Relaxed structures: In0.0625Ga0.9375As0.125Sb0.875/AlAs0.3125P0.0625Sb0.625 on InP(001)

Each layer is strained to the substrate's lattice, and an alloy is one quasirandom cell.

Bulk AlAs0.3125P0.0625Sb0.625, strained in its (001) plane (AlAs0.3125P0.0625Sb0.625), relaxed in r2SCAN+rVV10:
{"group": "Pm", "cell": {"a": 8.323, "b": 8.323, "c": 12.066, "beta": 90.0}, "sites": [["Al", "1a", 0.2348, 0, 0.8071], ["Al", "1a", 0.2492, 0, 0.3141], ["Al", "1a", 0.7509, 0, 0.318], ["Al", "1a", 0.7634, 0, 0.8209], ["Al", "1b", 0.2347, 0.5, 0.3034], ["Al", "1b", 0.2438, 0.5, 0.7962], ["Al", "1b", 0.757, 0.5, 0.81], ["Al", "1b", 0.7639, 0.5, 0.3067], ["Al", "2c", 0.5014, 0.2655, 0.5704], ["Al", "2c", 0.5146, 0.2514, 0.0492], ["Al", "2c", 0.9878, 0.2634, 0.0595], ["Al", "2c", 0.9974, 0.2566, 0.5824], ["As", "1a", 0.9936, 0, 0.6916], ["As", "1b", 0.5045, 0.5, 0.6941], ["As", "1b", 0.9955, 0.5, 0.1818], ["As", "2c", 0.7567, 0.2549, 0.9308], ["P", "1b", 0.9957, 0.5, 0.6929], ["Sb", "1a", 0.5039, 0, 0.6918], ["Sb", "1a", 0.504, 0, 0.1824], ["Sb", "1a", 0.9964, 0, 0.1827], ["Sb", "1b", 0.503, 0.5, 0.183], ["Sb", "2c", 0.244, 0.2557, 0.4434], ["Sb", "2c", 0.2459, 0.2552, 0.9326], ["Sb", "2c", 0.7551, 0.256, 0.4434]]}

A superlattice of the two layers (24 Al, 10 As, 22 Ga, 2 In, 1 P and 37 Sb atoms), relaxed in r2SCAN:
96
Lattice="8.3226 0 0 0 8.3226 0 0 0 36.8608" pbc="T T T"
Ga 4.16 0.019 0.853
In 8.304 0.059 0.87
Ga 0.13 4.108 0.948
Ga 4.042 4.143 0.917
As 2.105 4.12 2.444
Sb 6.23 4.123 2.389
Sb 2.17 0.029 2.502
Sb 6.134 0.041 2.523
Ga 2.097 6.132 3.879
Ga 6.231 6.207 3.95
Ga 2.179 2.177 3.997
Ga 6.127 2.124 4.077
Sb 0.01 2.104 5.499
As 4.137 2.116 5.514
Sb 0.018 6.22 5.472
Sb 4.146 6.215 5.489
Ga 4.149 0.093 6.955
Ga 4.156 4.076 6.975
Ga 0.009 8.319 7.036
Ga 0.001 4.167 7.074
Sb 2.099 0.013 8.587
Sb 6.222 0.015 8.591
Sb 6.203 4.149 8.569
Sb 2.115 4.152 8.577
Ga 2.12 6.233 10.137
Ga 2.102 2.094 10.151
Ga 6.222 2.111 10.17
Ga 6.204 6.214 10.15
Sb 0.014 2.187 11.675
Sb 0.012 6.135 11.674
Sb 4.149 2.099 11.76
Sb 4.151 6.221 11.765
Ga 4.157 -0.001 13.288
In 8.315 0.011 13.308
Ga 0.091 4.145 13.398
Ga 4.09 4.159 13.38
Sb 2.178 0.009 14.942
As 2.107 4.139 14.852
Sb 6.235 4.147 14.904
Sb 6.135 0.019 14.954
Ga 2.108 6.116 16.323
Ga 2.177 2.191 16.399
Ga 6.125 2.087 16.527
Ga 6.223 6.24 16.455
Sb 0.03 2.088 17.92
Sb 0.046 6.239 17.932
As 4.111 2.102 17.953
Sb 4.122 6.212 17.978
Al 4.05 0.112 19.43
Al 4.155 4.041 19.447
Al 0.126 0.013 19.528
Al 8.318 4.155 19.509
As 2.115 0.039 20.969
Sb 6.223 0.033 20.965
Sb 2.095 4.133 21.058
Sb 6.218 4.126 21.071
Al 2.11 6.384 22.436
Al 2.081 1.944 22.528
Al 6.216 6.275 22.573
Al 6.245 2.042 22.665
Sb 0.05 6.298 24.068
Sb 4.112 6.297 24.122
Sb 0.051 2.024 24.193
Sb 4.113 2.025 24.196
Al 0.131 4.206 25.651
Al 4.033 4.193 25.673
Al 0.056 8.272 25.805
Al 4.106 8.285 25.828
Sb 6.249 4.204 27.124
P 2.073 8.273 27.133
As 6.25 8.256 27.118
As 2.075 4.21 27.153
Al 2.073 2.02 28.367
Al 6.251 1.947 28.496
Al 2.076 6.309 28.545
Al 6.249 6.357 28.678
Sb 0.044 2.035 30.022
Sb 4.12 2.026 30
As 0.043 6.311 29.997
As 4.121 6.323 29.974
Al 4.142 4.292 31.344
Al 0.022 4.288 31.394
Al 0.109 8.216 31.568
Al 4.058 8.213 31.563
Sb 6.22 4.213 32.936
Sb 2.107 4.199 32.976
As 2.085 8.264 33.043
Sb 6.244 8.274 33.072
Al 2.11 1.986 34.428
Al 6.215 2.137 34.544
Al 2.091 6.315 34.541
Al 6.233 6.182 34.662
Sb 0.044 2.188 36.027
Sb 4.12 2.09 36.134
Sb 0.044 6.142 36.166
Sb 4.12 6.232 36.206
